Relaxed structures: MgS0.4375Se0.5625/Hg0.0625Zn0.9375Se0.875Te0.125 on GaAs(001)

Each layer is strained to the substrate's lattice, and an alloy is one quasirandom cell.

Bulk Hg0.0625Zn0.9375Se0.875Te0.125, strained in its (001) plane (1 Hg, 14 Se, 2 Te and 15 Zn atoms), relaxed in r2SCAN+rVV10:
32
Lattice="7.9917 0 0 0 7.9917 0 0 0 11.6619" pbc="T T T"
Zn 0.04 0.016 0.606
Zn 3.929 0.019 0.587
Zn 4.021 3.972 0.672
Zn 7.968 3.977 0.689
Se 1.998 0.155 2.038
Se 2.009 3.861 2.043
Te 5.97 0.007 2.169
Se 5.979 3.971 2.158
Hg 2.052 6.009 3.545
Zn 5.895 5.891 3.648
Zn 2.009 2.013 3.652
Zn 5.987 2.08 3.729
Se 0.022 2.015 5.124
Se 3.978 2.01 5.136
Se 4.075 5.982 5.247
Te 7.908 5.98 5.241
Zn 4.018 0.026 6.603
Zn 4.013 3.969 6.613
Zn 7.988 0.124 6.677
Zn 0.019 3.875 6.706
Se 2.021 0.017 8.053
Se 5.983 0.024 8.074
Se 2.032 3.974 8.055
Se 5.987 3.972 8.072
Zn 2.013 2.007 9.484
Zn 5.98 1.999 9.489
Zn 1.995 5.979 9.453
Zn 5.997 5.993 9.478
Se 3.999 2.017 10.879
Se 7.988 2.017 10.873
Se 0.011 5.974 10.902
Se 3.983 5.974 10.895

A superlattice of the two layers (2 Hg, 24 Mg, 9 S, 35 Se, 4 Te and 22 Zn atoms), relaxed in r2SCAN:
96
Lattice="7.9917 0 0 0 7.9917 0 0 0 35.5386" pbc="T T T"
Mg 4.005 3.949 0.745
Mg 3.958 0.047 0.778
Mg 0.005 3.838 0.849
Mg 0.052 0.152 0.877
S 2.025 0.041 2.294
Se 5.978 0.055 2.342
Se 2.03 3.948 2.33
Se 5.976 3.935 2.355
Mg 2.004 6.06 3.732
Mg 1.973 1.924 3.849
Mg 5.996 5.994 3.829
Mg 6.035 1.991 3.97
S 0.048 1.985 5.346
Se 0.04 5.998 5.333
Se 3.965 5.998 5.344
Se 3.961 1.986 5.407
Mg 0.071 0.058 6.827
Mg 0.076 3.929 6.817
Mg 3.931 4.009 6.915
Mg 3.936 7.97 6.926
S 1.972 0.015 8.347
Se 6.029 0.015 8.336
S 1.971 3.973 8.348
Se 6.028 3.971 8.342
Mg 1.928 5.992 9.717
Mg 1.996 1.992 9.785
Mg 5.998 1.982 9.916
Mg 6.061 5.999 9.851
S 3.958 1.976 11.25
S 0.041 1.975 11.252
S 0.042 6.01 11.251
Se 3.954 6.014 11.25
Mg 0.017 3.996 12.611
Mg 3.982 3.93 12.688
Mg 0.08 7.986 12.687
Mg 3.919 0.065 12.767
S 1.97 0.017 14.229
Se 6.022 0.005 14.186
Se 1.971 3.978 14.201
Se 6.022 3.99 14.174
Mg 1.906 1.954 15.716
Mg 6.082 2.001 15.734
Mg 1.987 6.037 15.664
Mg 5.998 5.99 15.728
Se 3.994 2.021 17.145
S 7.989 2.017 17.227
Se 3.969 5.978 17.245
Se 0.019 5.98 17.268
Zn 3.938 0.046 18.558
Zn 0.037 0.084 18.558
Zn 7.976 3.918 18.634
Zn 4.014 3.954 18.641
Se 1.997 0.178 19.99
Se 2.004 3.849 20.001
Te 5.977 0.024 20.126
Se 5.985 3.957 20.102
Hg 2.031 6.019 21.467
Zn 2.011 2.016 21.611
Zn 5.9 5.891 21.575
Zn 5.988 2.085 21.688
Se 0.024 2.015 23.072
Se 3.979 2.013 23.083
Se 4.068 5.983 23.163
Te 7.904 5.982 23.175
Zn 4.018 0.02 24.53
Zn 4.011 3.978 24.54
Zn 7.99 0.121 24.614
Zn 0.019 3.878 24.635
Se 2.023 0.017 25.98
Se 5.982 0.026 26
Se 2.032 3.979 25.978
Se 5.985 3.977 25.994
Zn 2.012 2.011 27.401
Zn 5.981 2.005 27.409
Zn 1.994 5.98 27.374
Zn 5.998 5.994 27.396
Se 3.998 2.023 28.792
Se 7.988 2.023 28.789
Se 0.01 5.973 28.814
Se 3.985 5.972 28.805
Zn 3.93 0.019 30.148
Zn 0.039 0.015 30.172
Zn 4.022 3.976 30.245
Zn 7.962 3.983 30.268
Se 1.997 0.144 31.595
Se 2.007 3.877 31.606
Te 5.967 0.005 31.723
Se 5.975 3.978 31.732
Hg 2.04 6.013 33.122
Zn 2.003 2.015 33.178
Zn 5.877 5.903 33.216
Zn 5.983 2.073 33.281
Se 0.031 1.996 34.65
Se 3.96 1.998 34.662
Se 4.068 5.995 34.823
Te 7.89 5.992 34.813
